Relaxed point defects in GaTi8N4 (I4/m)

Each is one defect in a periodic cell, named by the atoms that it adds and removes. Nearby atoms may have rearranged, and its site needn't be the most stable one. Unless it was free, the lattice is the bulk crystal's, which may come from another functional.

One interstitial B atom (BGa5N20Ti40), relaxed in LDA with the lattice free:
66
Lattice="-0.1311 10.0152 0 -5.1936 -4.942 -7.4243 -5.1938 -4.942 7.4242" pbc="T T T"
N -6.823 -1.754 -4.462
Ti -4.812 -1.71 -4.471
Ti -5.722 1.813 -4.467
N -3.706 1.857 -4.46
Ga -5.315 5.062 -4.472
Ti -7.159 -6.32 -2.975
Ti -6.819 -3.154 -2.975
N -3.477 -1.623 -2.974
Ti -6.803 -0.342 -2.975
Ti -3.741 0.448 -2.974
N -7.125 1.649 -2.975
Ti -3.709 3.259 -2.974
Ti -3.339 6.412 -2.974
N -8.567 -6.473 -1.488
Ti -8.911 -4.498 -1.482
N -6.823 -1.754 -1.487
Ti -8.848 -1.729 -1.477
Ti -4.813 -1.71 -1.478
Ti -1.993 -1.398 -1.51
Ti -8.491 1.533 -1.472
Ti -5.722 1.813 -1.482
Ti -1.646 1.783 -1.525
N -3.706 1.857 -1.489
Ti -1.603 4.59 -1.483
Ga -5.315 5.062 -1.477
N -1.939 6.573 -1.495
Ti -9.997 -6.65 -0.008
Ti -7.171 -6.32 0.014
Ti -6.827 -3.15 0.01
N -8.883 -3.098 0.003
N -3.392 -1.538 -0.004
Ti -6.795 -0.337 -0.012
Ga -10.482 0.113 -0.002
Ti -3.741 0.451 0.006
N -7.12 1.659 0.011
Ti -3.683 3.249 0
N -1.629 3.194 0.002
Ti -3.337 6.447 -0.011
Ti -0.526 6.753 -0.014
N -8.585 -6.48 1.479
Ti -8.934 -4.491 1.47
Ti -8.877 -1.693 1.475
N -6.822 -1.748 1.473
Ti -4.804 -1.708 1.483
Ti -1.977 -1.378 1.461
Ti -8.53 1.505 1.486
Ti -5.719 1.811 1.489
N -3.689 1.844 1.472
Ti -1.634 1.792 1.465
Ti -1.602 4.605 1.487
Ga -5.288 5.055 1.477
N -1.926 6.601 1.464
Ti -3.298 6.475 2.947
Ti -7.187 -6.34 2.986
Ti -6.84 -3.159 3
N -3.374 -1.531 2.963
Ti -6.797 -0.352 2.958
Ti -3.717 0.444 2.958
N -7.133 1.631 2.97
Ti -3.654 3.213 2.952
B -6.877 -4.741 4.45
N -6.829 -1.735 4.45
Ti -4.789 -1.682 4.45
Ti -5.711 1.779 4.45
N -3.678 1.837 4.45
Ga -5.018 5.039 4.45
